Relaxed surfaces of HfTi2AgSe6 (P-31m)

Miller indices refer to the conventional cell with roughly a = 6.3 Å, c = 6.7 Å. A slab's termination, or an adsorbate's site, needn't be the most stable one. Unless it was free, the lattice is the bulk crystal's, which may come from another functional.

A (0001) slab with F added as an adsorbate (4 Ag, 1 F, 4 Hf, 24 Se and 8 Ti atoms), relaxed in r2SCAN with the first 21 atoms held:
41
Lattice="6.3296 0 0 0 10.9633 0 0 0 28.2032" pbc="T T F"
Ag 0.014 0 6.594
Se 4.104 0 8.014
Se 1.109 1.946 8.017
Se 4.242 3.621 8.012
Se 0.981 5.482 8.015
Se 4.242 7.343 8.012
Se 1.109 9.018 8.017
Ti 6.286 3.701 9.546
Hf 3.134 5.482 9.548
Ti 6.286 7.262 9.546
Hf 0.022 0 9.588
Ti 3.201 1.877 9.562
Ti 3.201 9.086 9.562
Se 2.208 0 11.073
Se 5.242 1.899 11.098
Se 2.05 3.578 11.09
Se 5.338 5.482 11.116
Se 2.05 7.385 11.09
Se 5.242 9.065 11.098
Ag 3.116 5.482 12.842
Ag 0.049 0 12.862
Se 4.148 3.547 14.537
Se 0.858 5.488 14.517
Se 4.147 7.423 14.539
Se 4.3 0.003 14.827
Se 0.963 1.707 14.902
Se 0.963 9.266 14.904
Ti 6.19 3.645 16.048
Hf 3.02 5.485 16.034
Ti 6.187 7.329 16.053
Ti 3.166 1.781 16.174
Ti 3.163 9.191 16.177
Hf 6.293 0.004 17.009
Se 1.943 3.6 17.621
Se 5.283 5.485 17.587
Se 1.944 7.37 17.622
Se 2.486 0.004 17.836
Se 5.057 2.236 17.772
Se 5.057 8.736 17.775
F 6.24 0.005 18.948
Ag 3.092 5.484 19.081

A (0001) slab with F added as an adsorbate (4 Ag, 1 F, 4 Hf, 24 Se and 8 Ti atoms), relaxed in r2SCAN with the first 21 atoms held:
41
Lattice="6.3296 0 0 0 10.9633 0 0 0 28.2032" pbc="T T F"
Ag 0.014 0 6.594
Se 4.104 0 8.014
Se 1.109 1.946 8.017
Se 4.242 3.621 8.012
Se 0.981 5.482 8.015
Se 4.242 7.343 8.012
Se 1.109 9.018 8.017
Ti 6.286 3.701 9.546
Hf 3.134 5.482 9.548
Ti 6.286 7.262 9.546
Hf 0.022 0 9.588
Ti 3.201 1.877 9.562
Ti 3.201 9.086 9.562
Se 2.208 0 11.073
Se 5.242 1.899 11.098
Se 2.05 3.578 11.09
Se 5.338 5.482 11.116
Se 2.05 7.385 11.09
Se 5.242 9.065 11.098
Ag 3.116 5.482 12.842
Ag 0.049 0 12.862
Se 4.157 0 14.583
Se 1.123 1.905 14.59
Se 4.272 3.613 14.638
Se 4.272 7.35 14.638
Se 1.123 9.059 14.59
Se 1.012 5.482 14.674
Hf 0.022 0 16.144
Ti 3.2 1.816 16.158
Ti 0.029 3.6 16.155
Ti 0.029 7.363 16.155
Ti 3.2 9.147 16.158
Hf 3.19 5.482 16.263
Se 2.19 0 17.655
Se 5.267 1.86 17.673
Se 2.081 3.524 17.683
Se 5.453 5.482 17.711
Se 2.081 7.439 17.683
Se 5.267 9.103 17.673
Ag 3.574 5.482 19.323
F 1.957 5.482 20.49

A (0001) slab (4 Ag, 4 Hf, 24 Se and 8 Ti atoms), relaxed in r2SCAN with the first 21 atoms held:
40
Lattice="6.3296 0 0 0 10.9633 0 0 0 28.2032" pbc="T T F"
Ag 0.014 0 6.594
Se 4.104 0 8.014
Se 1.109 1.946 8.017
Se 4.242 3.621 8.012
Se 0.981 5.482 8.015
Se 4.242 7.343 8.012
Se 1.109 9.018 8.017
Ti 6.286 3.701 9.546
Hf 3.134 5.482 9.548
Ti 6.286 7.262 9.546
Hf 0.022 0 9.588
Ti 3.201 1.877 9.562
Ti 3.201 9.086 9.562
Se 2.208 0 11.073
Se 5.242 1.899 11.098
Se 2.05 3.578 11.09
Se 5.338 5.482 11.116
Se 2.05 7.385 11.09
Se 5.242 9.065 11.098
Ag 3.116 5.482 12.842
Ag 0.049 0 12.862
Se 4.156 0 14.596
Se 1.114 1.906 14.619
Se 4.249 3.586 14.612
Se 0.95 5.482 14.637
Se 4.249 7.377 14.612
Se 1.114 9.058 14.619
Hf 3.137 5.482 16.122
Hf 0.03 0 16.162
Ti 3.203 1.782 16.159
Ti 6.289 3.606 16.15
Ti 6.289 7.358 16.15
Ti 3.203 9.181 16.159
Se 2.185 0 17.691
Se 5.25 1.862 17.695
Se 2.05 3.534 17.696
Se 5.384 5.482 17.697
Se 2.05 7.429 17.695
Se 5.25 9.102 17.695
Ag 3.138 5.481 19.116
